Relaxed structures from a DFT study of an adatom of Au on free-standing monolayer 1T-SnS2

They can include metastable forms and reference structures, such as a clean host or a free molecule. Learned potentials proposed many of the starting structures, and made any amorphous part.

A slab (AuS72Sn36, charge +2, net moment 1 μB), relaxed in HSE06:
109
Lattice="21.9573 0 0 -10.9787 19.0156 0 0 0 19" pbc="T T F"
S 20.009 1.211 7.423
S 11.054 16.721 7.423
S 7.321 16.902 7.515
S 16.405 1.095 7.558
S 18.277 4.283 7.646
S 5.485 13.713 7.609
S 9.152 13.658 7.559
S 12.848 13.685 7.647
S 3.64 16.907 7.608
S 9.11 1.058 7.743
S 12.77 1.068 7.655
S 10.949 4.224 7.703
S 14.607 4.251 7.652
S 5.472 7.359 7.743
S 9.133 7.369 7.703
S 12.8 7.389 7.691
S 16.464 7.41 7.706
S 3.651 10.541 7.693
S 7.311 10.524 7.656
S 10.985 10.523 7.653
S -3.658 10.564 7.738
S -0.003 10.551 7.729
S 14.65 10.551 7.706
S -1.842 13.737 7.73
S 1.816 13.725 7.67
S -0.024 16.905 7.693
S 7.282 4.204 7.775
S -1.81 7.384 7.762
S 1.824 7.366 7.784
S -5.489 13.755 7.762
S -3.687 16.911 7.784
S 5.42 1.043 7.883
S 0.052 4.187 7.868
S 3.614 4.171 7.882
S -7.326 16.966 7.869
S 1.806 1.042 8.007
Sn 10.739 18.876 8.439
Sn 18.205 0.008 8.925
Sn 9.11 15.761 8.925
Sn 5.463 15.83 9.021
Sn 14.606 0 9.059
Sn 12.791 3.173 9.124
Sn 16.42 3.194 9.065
Sn 20.036 3.265 9.106
Sn 14.621 6.345 9.144
Sn 5.49 9.511 9.148
Sn 9.144 9.489 9.125
Sn 12.806 9.488 9.144
Sn 7.304 12.648 9.06
Sn 10.977 12.621 9.066
Sn 3.653 12.674 9.106
Sn 12.847 15.716 9.106
Sn 1.825 15.841 9.106
Sn 0.004 19.013 9.148
Sn 9.154 3.172 9.196
Sn 7.325 6.34 9.197
Sn 10.973 6.334 9.155
Sn 18.268 6.382 9.167
Sn -1.828 9.524 9.196
Sn 1.833 9.523 9.187
Sn 16.467 9.506 9.179
Sn 14.662 12.628 9.167
Sn -3.644 12.668 9.196
Sn 0.004 12.679 9.16
Sn -1.814 15.84 9.187
Sn 5.517 3.184 9.298
Sn -0.001 6.387 9.267
Sn 3.677 6.375 9.251
Sn -5.448 15.82 9.267
Sn -3.618 19.011 9.251
Sn 1.854 3.27 9.454
Sn -7.219 18.985 9.455
S 9.289 18.039 10.244
S 14.662 2.094 10.533
S 18.308 2.057 10.46
S 9.145 11.649 10.534
S 3.69 14.807 10.53
S 7.345 14.834 10.46
S 10.936 14.826 10.461
S 5.541 17.958 10.459
S 11.004 2.104 10.608
S 9.161 5.288 10.635
S 12.813 5.271 10.593
S 16.464 5.254 10.576
S 14.628 8.445 10.61
S -3.667 8.453 10.642
S 3.679 8.505 10.649
S 7.325 8.476 10.608
S 10.972 8.459 10.593
S -5.49 11.611 10.642
S -1.816 11.627 10.641
S 1.849 11.646 10.605
S 12.783 11.629 10.577
S 5.507 11.657 10.559
S 0.032 14.792 10.605
S -1.773 17.948 10.649
S 1.871 17.954 10.558
S 7.352 2.11 10.701
S -1.866 5.274 10.653
S 5.504 5.311 10.701
S -0.005 8.49 10.674
S -7.344 14.761 10.654
S -3.628 14.765 10.675
S 3.673 2.12 10.821
S 1.851 5.404 10.776
S -5.373 17.916 10.777
S -0.068 2.446 10.929
S -8.895 17.734 10.929
Au 0.763 0.441 11.577

A slab (AuS72Sn36, charge +2, net moment 1 μB), relaxed in HSE06:
109
Lattice="21.9573 0 0 -10.9787 19.0156 0 0 0 19" pbc="T T F"
S 19.969 1.176 7.861
S 11.003 16.707 7.863
S 1.966 1.135 7.97
S 16.449 1.061 8.036
S 14.614 4.228 8.026
S 18.282 4.246 8.022
S -1.82 7.404 8.037
S 12.79 7.386 8.031
S 16.453 7.399 8.012
S 10.967 10.543 8.027
S -3.652 10.569 8.018
S 0.017 10.573 8.048
S 14.633 10.551 8.013
S -5.477 13.739 8.037
S -1.814 13.745 8.047
S 9.142 13.716 8.038
S 12.817 13.711 8.024
S 5.465 1.041 8.121
S 9.135 1.057 8.078
S 12.798 1.058 8.058
S 0.005 4.224 8.106
S 3.633 4.214 8.121
S 7.296 4.213 8.083
S 10.956 4.218 8.056
S 1.835 7.392 8.082
S 5.482 7.384 8.08
S 9.13 7.381 8.057
S 3.671 10.569 8.069
S 7.314 10.556 8.06
S 1.849 13.745 8.064
S 5.504 13.747 8.078
S -7.319 16.909 8.107
S -3.66 16.91 8.081
S 0.009 16.911 8.068
S 3.678 16.91 8.077
S 7.343 16.917 8.078
Sn 10.937 18.993 8.436
Sn 10.978 0.001 9.522
Sn 14.604 0.007 9.514
Sn 18.213 0.009 9.495
Sn 9.144 3.17 9.53
Sn 12.787 3.176 9.503
Sn 16.424 3.2 9.471
Sn -1.889 3.312 9.521
Sn 7.317 6.335 9.531
Sn 10.968 6.333 9.502
Sn 14.619 6.346 9.48
Sn -3.688 6.398 9.474
Sn -0.011 6.408 9.533
Sn 3.668 6.373 9.549
Sn -5.488 9.509 9.466
Sn -1.829 9.533 9.483
Sn 1.833 9.531 9.518
Sn 5.489 9.508 9.525
Sn 9.144 9.488 9.505
Sn 12.805 9.488 9.481
Sn -7.283 12.624 9.475
Sn 7.307 12.645 9.516
Sn 10.982 12.625 9.473
Sn -3.638 12.666 9.482
Sn 0.009 12.683 9.503
Sn 3.657 12.677 9.525
Sn -9.056 15.725 9.523
Sn -5.435 15.803 9.533
Sn -1.808 15.839 9.516
Sn 1.828 15.845 9.523
Sn 5.464 15.832 9.543
Sn 9.114 15.77 9.496
Sn -3.626 19.007 9.548
Sn 5.498 3.175 9.552
Sn 1.823 3.267 9.611
Sn -7.238 18.962 9.612
S 14.647 2.12 10.947
S 18.318 2.11 10.905
S 12.808 5.284 10.946
S 16.466 5.288 10.924
S -3.67 8.477 10.931
S 10.979 8.451 10.947
S 14.64 8.453 10.926
S -5.473 11.6 10.931
S -1.826 11.624 10.946
S 9.16 11.626 10.949
S 12.813 11.617 10.925
S 10.986 14.811 10.907
S 9.105 17.935 10.942
S 3.586 2.071 10.997
S 7.303 2.102 10.996
S 10.978 2.111 10.971
S 1.813 5.347 11.027
S 5.472 5.274 10.997
S 9.144 5.279 10.973
S -1.878 5.37 10.967
S -0.01 8.49 10.97
S 3.656 8.473 10.988
S 7.317 8.452 10.973
S 1.831 11.632 10.971
S 5.493 11.626 10.979
S -7.267 14.705 10.968
S -3.631 14.763 10.969
S 0.01 14.787 10.97
S 3.66 14.791 10.987
S 7.326 14.794 10.982
S -5.441 17.914 11.026
S -1.813 17.947 10.986
S 1.836 17.961 10.977
S 5.495 17.965 10.981
Au 0.24 0.138 11.122
S -0.118 2.423 11.137
S -8.938 17.703 11.139

A slab (AuS72Sn36, charge +1), relaxed in HSE06:
109
Lattice="21.9573 0 0 -10.9787 19.0156 0 0 0 19" pbc="T T F"
S 16.431 1.085 7.724
S 20.051 1.192 7.707
S 1.822 13.729 7.745
S 5.488 13.719 7.721
S 9.155 13.687 7.724
S 11.058 16.768 7.706
S 3.646 16.909 7.721
S 7.319 16.903 7.693
S 9.113 1.056 7.81
S 12.782 1.065 7.753
S 7.277 4.201 7.842
S 10.953 4.221 7.784
S 14.624 4.235 7.768
S 18.308 4.239 7.822
S -1.817 7.388 7.823
S 1.82 7.375 7.839
S 5.471 7.364 7.81
S 9.132 7.375 7.784
S 12.799 7.389 7.778
S 16.463 7.396 7.787
S 3.654 10.549 7.764
S 7.313 10.537 7.753
S 10.98 10.547 7.768
S -3.66 10.564 7.786
S -0.001 10.557 7.783
S 14.637 10.559 7.786
S -5.489 13.748 7.823
S -1.837 13.736 7.783
S 12.826 13.736 7.821
S -3.681 16.904 7.839
S -0.016 16.906 7.764
S 5.415 1.033 7.95
S 3.602 4.173 7.95
S 1.825 1.054 8.041
S 0.014 4.205 7.963
S -7.33 16.926 7.963
Sn 10.79 18.907 8.785
Sn 18.207 0 9.142
Sn 9.104 15.767 9.142
Sn 14.604 -0.001 9.183
Sn 12.791 3.172 9.219
Sn 16.436 3.192 9.222
Sn 10.969 6.333 9.234
Sn 14.622 6.342 9.234
Sn -5.491 9.507 9.238
Sn -1.833 9.521 9.244
Sn 1.83 9.52 9.243
Sn 5.485 9.506 9.224
Sn 9.143 9.491 9.219
Sn 12.804 9.492 9.234
Sn 7.302 12.648 9.183
Sn 10.982 12.637 9.221
Sn -3.649 12.668 9.244
Sn 0.001 12.678 9.218
Sn 3.651 12.672 9.19
Sn -1.819 15.841 9.243
Sn 1.821 15.841 9.19
Sn 5.463 15.831 9.15
Sn -0.004 19.012 9.224
Sn 9.142 3.168 9.265
Sn 7.315 6.333 9.265
Sn -3.681 6.378 9.26
Sn -0.005 6.384 9.331
Sn 3.664 6.365 9.307
Sn -7.296 12.638 9.26
Sn -5.453 15.819 9.331
Sn -3.634 19.007 9.307
Sn 5.493 3.171 9.361
Sn -1.88 3.256 9.359
Sn -9.099 15.76 9.359
Sn 1.82 3.247 9.522
Sn -7.257 18.969 9.522
S 9.157 17.964 10.497
S 3.667 14.794 10.629
S 7.302 14.794 10.616
S 5.484 17.943 10.616
S 10.989 2.104 10.685
S 14.634 2.098 10.654
S 18.268 2.066 10.666
S 9.153 5.284 10.705
S 12.801 5.275 10.679
S 16.448 5.28 10.69
S 10.968 8.448 10.679
S 14.631 8.447 10.686
S -3.673 8.475 10.703
S -0.005 8.502 10.728
S 3.673 8.501 10.71
S 7.317 8.465 10.685
S -5.475 11.597 10.703
S -1.819 11.627 10.689
S 1.838 11.64 10.67
S 5.489 11.638 10.651
S 9.134 11.624 10.654
S 12.797 11.604 10.69
S -3.619 14.76 10.728
S 0.021 14.788 10.67
S 10.923 14.787 10.666
S -1.78 17.946 10.71
S 1.845 17.951 10.651
S 7.346 2.109 10.761
S 5.5 5.308 10.761
S -1.889 5.364 10.77
S 1.858 5.416 10.832
S -7.278 14.698 10.769
S -5.36 17.917 10.832
S 3.671 2.119 10.887
S -0.077 2.553 11.093
S -8.807 17.673 11.093
Au 0.69 0.398 11.307

A slab (AuS72Sn36, net moment 1 μB), relaxed in HSE06:
109
Lattice="21.9573 0 0 -10.9787 19.0156 0 0 0 19" pbc="T T F"
S 12.793 1.061 7.734
S 16.452 1.067 7.742
S 20.01 1.183 7.711
S 3.651 10.549 7.738
S 7.316 10.547 7.735
S 1.815 13.724 7.724
S 5.473 13.715 7.707
S 9.151 13.713 7.743
S 11.031 16.736 7.711
S -0.017 16.902 7.737
S 3.636 16.897 7.706
S 7.295 16.888 7.699
S 9.136 1.059 7.775
S 7.301 4.214 7.803
S 10.969 4.223 7.757
S 14.639 4.228 7.753
S 18.313 4.229 7.812
S -1.814 7.389 7.796
S 1.82 7.384 7.8
S 5.486 7.381 7.776
S 9.143 7.387 7.757
S 12.81 7.395 7.754
S 16.47 7.396 7.766
S -3.659 10.564 7.763
S -0.005 10.556 7.758
S 10.982 10.562 7.754
S 14.641 10.565 7.766
S -5.486 13.748 7.796
S -1.839 13.732 7.758
S 12.819 13.744 7.814
S -3.673 16.898 7.8
S 5.46 1.044 7.889
S 1.95 1.125 7.911
S 0.012 4.207 7.915
S 3.635 4.205 7.889
S -7.329 16.921 7.916
Sn 10.85 18.94 8.8
Sn 5.461 15.829 9.146
Sn 9.154 3.172 9.232
Sn 12.804 3.17 9.198
Sn 16.452 3.174 9.22
Sn 7.324 6.34 9.232
Sn 10.979 6.338 9.204
Sn 14.634 6.339 9.21
Sn -3.67 6.36 9.238
Sn -5.489 9.507 9.214
Sn -1.831 9.513 9.219
Sn 1.83 9.512 9.213
Sn 5.488 9.509 9.197
Sn 9.148 9.502 9.199
Sn 12.807 9.502 9.211
Sn -7.304 12.656 9.239
Sn -3.655 12.672 9.219
Sn -0.003 12.675 9.194
Sn 3.65 12.67 9.168
Sn 7.3 12.657 9.176
Sn 10.976 12.66 9.222
Sn -1.825 15.844 9.213
Sn 1.819 15.84 9.168
Sn 9.091 15.803 9.189
Sn 0.001 19.013 9.197
Sn 3.634 19.008 9.175
Sn 7.253 18.986 9.188
Sn 7.346 -0.002 9.264
Sn 5.505 3.177 9.312
Sn 20.094 3.214 9.339
Sn 0.004 6.363 9.293
Sn 3.673 6.361 9.265
Sn -5.465 15.836 9.293
Sn 12.831 15.794 9.34
Sn 1.842 3.22 9.429
Sn -7.268 19 9.429
S 14.626 2.104 10.646
S 1.834 11.632 10.643
S 5.48 11.622 10.632
S 9.136 11.613 10.647
S 0.013 14.787 10.643
S 3.65 14.784 10.613
S 7.273 14.759 10.622
S 1.827 17.949 10.632
S 5.44 17.933 10.621
S 9.022 17.885 10.587
S 7.363 2.123 10.721
S 10.994 2.109 10.657
S 18.262 2.076 10.681
S 5.521 5.314 10.722
S 9.165 5.29 10.672
S 12.807 5.28 10.653
S 16.447 5.282 10.673
S -1.873 5.354 10.737
S 10.977 8.449 10.654
S 14.634 8.448 10.661
S -3.671 8.471 10.676
S -0.001 8.491 10.695
S 3.677 8.494 10.676
S 7.324 8.465 10.658
S -5.476 11.599 10.677
S -1.823 11.623 10.663
S 12.799 11.601 10.675
S -7.277 14.715 10.738
S -3.625 14.768 10.695
S 10.929 14.776 10.682
S -1.784 17.952 10.676
S 3.704 2.137 10.829
S 1.872 5.396 10.772
S -5.369 17.938 10.772
S -0.034 2.581 11.064
S -8.76 17.694 11.064
Au 0.732 0.422 11.301

A slab (AuS72Sn36, charge -1), relaxed in HSE06:
109
Lattice="21.9573 0 0 -10.9787 19.0156 0 0 0 19" pbc="T T F"
S 19.893 1.222 7.69
S 5.464 13.714 7.743
S 11.005 16.616 7.69
S 3.63 16.891 7.744
S 7.278 16.879 7.728
S 9.162 1.069 7.804
S 12.794 1.067 7.783
S 16.438 1.064 7.794
S 2.092 1.208 7.827
S 7.325 4.229 7.831
S 10.982 4.23 7.811
S 14.638 4.232 7.81
S 18.296 4.243 7.842
S -1.817 7.396 7.812
S 1.822 7.396 7.807
S 5.506 7.4 7.804
S 9.155 7.396 7.811
S 12.815 7.399 7.815
S 16.463 7.401 7.812
S 7.321 10.546 7.783
S -3.664 10.562 7.792
S -0.006 10.558 7.776
S 3.655 10.552 7.766
S 10.985 10.561 7.81
S 14.641 10.557 7.812
S -5.482 13.744 7.811
S -1.838 13.731 7.776
S 1.813 13.724 7.752
S 9.14 13.704 7.794
S 12.823 13.723 7.842
S -3.663 16.896 7.806
S -0.013 16.905 7.766
S 5.507 1.055 7.881
S 0.011 4.214 7.898
S 3.667 4.242 7.881
S -7.324 16.918 7.898
Sn 10.88 18.959 8.762
Sn 10.983 0 9.233
Sn -1.829 9.508 9.238
Sn 1.83 9.507 9.228
Sn 5.492 9.512 9.233
Sn -3.659 12.678 9.238
Sn -0.004 12.675 9.214
Sn 3.651 12.672 9.199
Sn 7.302 12.663 9.221
Sn -1.83 15.847 9.228
Sn 1.821 15.842 9.199
Sn 5.469 15.835 9.185
Sn 9.099 15.825 9.228
Sn 3.639 19.008 9.222
Sn 7.275 18.983 9.228
Sn 7.349 0.006 9.274
Sn 5.512 3.182 9.317
Sn 9.161 3.175 9.273
Sn 12.812 3.171 9.257
Sn 16.462 3.167 9.27
Sn 20.098 3.179 9.328
Sn 0.008 6.348 9.292
Sn 7.33 6.346 9.273
Sn 10.986 6.343 9.265
Sn 14.641 6.339 9.269
Sn -3.664 6.352 9.271
Sn 3.68 6.361 9.274
Sn -5.488 9.509 9.255
Sn 9.152 9.51 9.257
Sn 12.811 9.51 9.269
Sn -7.31 12.667 9.271
Sn 10.974 12.672 9.27
Sn -5.478 15.849 9.292
Sn 12.803 15.816 9.328
Sn 3.703 0.009 9.386
Sn 1.859 3.202 9.387
S 3.643 14.78 10.646
S 7.369 2.132 10.743
S 10.994 2.109 10.705
S 14.623 2.111 10.702
S 18.263 2.087 10.721
S -1.856 5.34 10.74
S 5.531 5.316 10.743
S 9.167 5.293 10.719
S 12.811 5.283 10.713
S 16.449 5.285 10.723
S -3.662 8.472 10.707
S 0.003 8.482 10.705
S 3.674 8.489 10.696
S 7.323 8.467 10.704
S 10.981 8.453 10.713
S 14.642 8.453 10.715
S -5.472 11.608 10.707
S -1.825 11.624 10.681
S 1.83 11.626 10.664
S 5.471 11.616 10.67
S 9.14 11.609 10.702
S 12.801 11.603 10.723
S -7.282 14.738 10.74
S -3.632 14.777 10.705
S 0.005 14.787 10.664
S 7.267 14.751 10.659
S 10.939 14.773 10.721
S 8.949 17.844 10.665
S 1.816 17.946 10.67
S 5.43 17.933 10.659
S -1.79 17.953 10.696
S 3.725 2.151 10.819
S 1.877 5.382 10.759
S -5.38 17.95 10.759
S -0.009 2.596 11.044
S -8.735 17.709 11.044
Au 0.763 0.44 11.31

A slab (AuS72Sn36, charge +2, net moment 1 μB), relaxed in r2SCAN+rVV10:
109
Lattice="21.931 0 0 -10.9655 18.9928 0 0 0 19" pbc="T T F"
S 19.952 1.231 7.754
S 11.042 16.663 7.754
S 16.381 1.093 7.89
S 14.586 4.234 7.935
S 12.772 7.374 7.949
S 16.435 7.392 7.94
S 10.96 10.515 7.934
S 14.619 10.537 7.939
S 9.137 13.64 7.89
S 7.364 16.913 7.935
S 9.106 1.052 8.009
S 12.763 1.059 7.961
S 7.268 4.196 8.026
S 10.93 4.21 7.976
S 18.266 4.25 7.952
S -1.811 7.394 7.978
S 1.831 7.378 8.024
S 5.464 7.359 8.009
S 9.112 7.361 7.975
S 7.299 10.524 7.961
S -3.643 10.558 7.952
S 0.019 10.56 7.979
S 3.665 10.554 7.987
S -5.467 13.728 7.977
S -1.811 13.729 7.98
S 1.847 13.728 7.979
S 5.502 13.731 7.964
S 12.814 13.694 7.952
S -3.66 16.889 8.024
S 0.007 16.89 7.987
S 3.677 16.892 7.965
S 5.422 1.035 8.094
S 1.846 1.066 8.076
S 0.015 4.218 8.076
S 3.607 4.178 8.094
S -7.306 16.897 8.076
Sn 10.767 18.878 8.604
Sn 18.166 0.069 9.308
Sn 9.143 15.698 9.308
Sn 14.581 0.013 9.415
Sn 12.766 3.174 9.428
Sn 16.397 3.214 9.39
Sn 10.95 6.322 9.437
Sn 14.598 6.342 9.415
Sn -3.683 6.391 9.421
Sn -5.48 9.498 9.41
Sn -1.826 9.52 9.434
Sn 9.131 9.469 9.428
Sn 12.791 9.471 9.415
Sn -7.272 12.608 9.421
Sn 7.302 12.621 9.414
Sn 10.982 12.594 9.389
Sn -3.634 12.652 9.434
Sn 0.011 12.668 9.448
Sn 3.657 12.665 9.447
Sn 1.831 15.828 9.448
Sn 5.472 15.821 9.434
Sn 10.959 0.001 9.455
Sn 5.48 3.164 9.536
Sn 9.125 3.164 9.476
Sn -1.883 3.297 9.48
Sn 7.302 6.321 9.476
Sn -0.009 6.394 9.501
Sn 3.657 6.355 9.507
Sn 1.832 9.518 9.464
Sn 5.48 9.49 9.455
Sn -9.051 15.714 9.48
Sn -5.433 15.788 9.5
Sn -1.806 15.82 9.464
Sn -3.633 18.983 9.508
Sn 1.808 3.239 9.628
Sn -7.256 18.939 9.628
S 9.273 18.016 10.634
S 18.271 2.09 10.836
S 10.946 14.778 10.836
S 10.97 2.106 10.921
S 14.631 2.114 10.875
S 9.134 5.274 10.931
S 12.79 5.274 10.894
S 16.437 5.282 10.878
S -1.89 5.362 10.94
S 7.309 8.447 10.92
S 10.962 8.439 10.894
S 14.619 8.441 10.882
S -3.669 8.467 10.895
S -0.009 8.486 10.94
S 3.658 8.474 10.947
S -5.468 11.582 10.895
S -1.819 11.612 10.91
S 1.84 11.627 10.923
S 5.498 11.626 10.911
S 9.147 11.614 10.875
S 12.793 11.594 10.878
S -7.267 14.675 10.939
S -3.621 14.742 10.94
S 0.024 14.773 10.924
S 3.68 14.787 10.913
S 7.356 14.803 10.859
S -1.798 17.924 10.948
S 1.852 17.941 10.912
S 5.533 17.962 10.859
S 3.6 2.078 11.03
S 7.306 2.098 10.974
S 5.47 5.279 10.974
S 1.819 5.361 11.019
S -5.413 17.888 11.019
Au 0.426 0.245 11.246
S -0.123 2.486 11.201
S -8.873 17.642 11.201

A slab (AuS72Sn36, charge +2, net moment 1 μB), relaxed in rev-vdW-DF2:
109
Lattice="22.0974 0 0 -11.0487 19.1369 0 0 0 19" pbc="T T F"
S 20.104 1.244 7.726
S 11.129 16.789 7.726
S 12.856 1.068 7.941
S 16.502 1.1 7.864
S 14.699 4.266 7.916
S 18.41 4.279 7.936
S 12.87 7.43 7.932
S 16.563 7.447 7.925
S -3.669 10.639 7.943
S 7.352 10.6 7.941
S 11.044 10.597 7.916
S 14.731 10.62 7.924
S 9.204 13.741 7.863
S 5.534 13.827 7.937
S 12.911 13.805 7.935
S 3.692 17.016 7.938
S 7.398 17.029 7.886
S 9.173 1.061 7.998
S 7.324 4.228 8.018
S 11.014 4.243 7.961
S -1.822 7.449 7.969
S 1.844 7.433 8.017
S 5.505 7.414 7.997
S 9.181 7.417 7.961
S 0.017 10.638 7.974
S 3.688 10.631 7.975
S -5.508 13.834 7.969
S -1.827 13.832 7.974
S 1.854 13.828 7.966
S -3.69 17.017 8.017
S 0.002 17.016 7.975
S 5.463 1.042 8.089
S 1.866 1.077 8.068
S 0.02 4.25 8.068
S 3.634 4.209 8.089
S -7.358 17.03 8.068
Sn 10.847 19.021 8.605
Sn 18.306 0.056 9.29
Sn 9.201 15.826 9.291
Sn 14.691 0.011 9.408
Sn 12.865 3.197 9.43
Sn 16.526 3.234 9.389
Sn -3.708 6.435 9.428
Sn 11.035 6.371 9.442
Sn 14.711 6.389 9.416
Sn 9.201 9.543 9.429
Sn 12.888 9.546 9.416
Sn -5.522 9.57 9.413
Sn -1.841 9.589 9.447
Sn -7.33 12.708 9.428
Sn -3.664 12.748 9.447
Sn 7.355 12.717 9.407
Sn 11.063 12.695 9.388
Sn 5.508 15.938 9.418
Sn 11.042 0.001 9.459
Sn 9.196 3.188 9.485
Sn -1.893 3.314 9.485
Sn -0.009 6.439 9.514
Sn 3.686 6.403 9.519
Sn 7.359 6.37 9.485
Sn 1.844 9.588 9.476
Sn 5.522 9.562 9.458
Sn 0.008 12.762 9.463
Sn 3.681 12.757 9.452
Sn -9.125 15.841 9.485
Sn -5.477 15.91 9.514
Sn -1.823 15.94 9.476
Sn 1.84 15.946 9.453
Sn -3.661 19.128 9.519
Sn 5.523 3.189 9.551
Sn 1.823 3.263 9.649
Sn -7.312 19.084 9.649
S 9.328 18.144 10.629
S 18.41 2.093 10.848
S 11.017 14.897 10.848
S 11.058 2.122 10.945
S 14.745 2.127 10.892
S 12.889 5.314 10.916
S 16.562 5.318 10.899
S -3.701 8.528 10.922
S 7.367 8.515 10.944
S 11.046 8.506 10.915
S 14.73 8.504 10.903
S -5.513 11.668 10.922
S -1.837 11.698 10.943
S 5.541 11.715 10.931
S 9.214 11.706 10.891
S 12.886 11.684 10.898
S 3.708 14.899 10.929
S 7.405 14.914 10.865
S 1.867 18.077 10.932
S 5.57 18.092 10.865
S 7.368 2.115 11.005
S 5.515 5.323 11.005
S 9.208 5.316 10.957
S -1.905 5.396 10.966
S -0.011 8.548 10.972
S 3.688 8.54 10.976
S 1.853 11.713 10.953
S -7.328 14.789 10.966
S -3.651 14.853 10.972
S 0.022 14.885 10.953
S -1.809 18.061 10.976
S 3.639 2.101 11.066
S 1.837 5.407 11.053
S -5.448 18.024 11.053
S -0.119 2.509 11.236
S -8.934 17.779 11.236
Au 0.444 0.255 11.274

A slab (AuS72Sn36, charge +1), relaxed in rev-vdW-DF2:
109
Lattice="22.0974 0 0 -11.0487 19.1369 0 0 0 19" pbc="T T F"
S 16.536 1.093 7.717
S 20.179 1.205 7.694
S 1.834 13.816 7.741
S 5.524 13.803 7.714
S 9.216 13.772 7.718
S 11.135 16.871 7.695
S 3.668 17.018 7.713
S 7.364 17.008 7.68
S 9.174 1.066 7.812
S 12.865 1.074 7.75
S 7.328 4.23 7.849
S 11.026 4.25 7.787
S 14.721 4.264 7.767
S 18.431 4.265 7.819
S -1.823 7.433 7.825
S 1.835 7.42 7.842
S 5.511 7.411 7.812
S 9.194 7.423 7.787
S 12.884 7.438 7.78
S 16.572 7.443 7.787
S -3.681 10.632 7.786
S 0.001 10.622 7.782
S 3.679 10.614 7.762
S 7.364 10.603 7.751
S 11.054 10.616 7.768
S 14.733 10.629 7.787
S -5.523 13.84 7.827
S -1.848 13.825 7.783
S 12.91 13.828 7.821
S -3.704 17.015 7.843
S -0.016 17.014 7.762
S 5.456 1.045 7.954
S 1.853 1.069 8.029
S 0.023 4.231 7.965
S 3.634 4.2 7.954
S -7.372 17.04 7.967
Sn 10.866 19.031 8.795
Sn 14.7 -0.001 9.212
Sn 7.35 12.73 9.213
Sn 0.003 12.758 9.249
Sn 3.676 12.753 9.22
Sn 1.834 15.942 9.219
Sn 5.497 15.931 9.176
Sn 9.161 15.869 9.165
Sn 7.276 19.135 9.165
Sn 9.206 3.19 9.304
Sn 12.877 3.193 9.253
Sn 16.544 3.211 9.253
Sn -3.7 6.417 9.295
Sn 3.693 6.408 9.346
Sn 7.367 6.376 9.304
Sn 11.044 6.375 9.271
Sn 14.72 6.384 9.269
Sn -5.522 9.568 9.272
Sn -1.842 9.581 9.279
Sn 1.844 9.58 9.278
Sn 5.523 9.568 9.257
Sn 9.205 9.554 9.254
Sn 12.889 9.555 9.269
Sn -7.341 12.722 9.296
Sn -3.671 12.75 9.28
Sn 11.054 12.721 9.255
Sn -1.829 15.943 9.278
Sn -3.652 19.13 9.346
Sn 0 19.134 9.257
Sn 5.534 3.194 9.406
Sn -1.888 3.27 9.389
Sn -0.001 6.423 9.37
Sn -9.159 15.864 9.391
Sn -5.486 15.923 9.371
Sn 1.841 3.268 9.559
Sn -7.296 19.096 9.56
S 9.219 18.08 10.549
S 14.732 2.109 10.72
S 18.386 2.072 10.729
S 12.889 5.309 10.749
S 11.043 8.506 10.75
S 1.853 11.716 10.736
S 5.527 11.715 10.717
S 9.193 11.702 10.722
S 0.025 14.882 10.736
S 3.692 14.889 10.691
S 7.349 14.891 10.677
S 10.988 14.886 10.731
S 1.861 18.065 10.716
S 5.522 18.055 10.676
S 7.403 2.123 10.837
S 11.066 2.117 10.755
S 5.54 5.348 10.836
S 9.218 5.321 10.778
S 16.558 5.312 10.758
S -1.897 5.392 10.839
S -3.693 8.528 10.771
S 7.367 8.523 10.755
S 14.729 8.502 10.755
S -0.002 8.556 10.798
S 3.701 8.559 10.779
S -5.508 11.672 10.772
S -1.828 11.701 10.758
S 12.88 11.682 10.759
S -7.326 14.796 10.84
S -3.639 14.855 10.799
S -1.785 18.061 10.78
S 1.877 5.452 10.905
S -5.387 18.035 10.906
S 3.703 2.137 10.966
S -0.077 2.571 11.17
S -8.856 17.781 11.172
Au 0.71 0.406 11.32
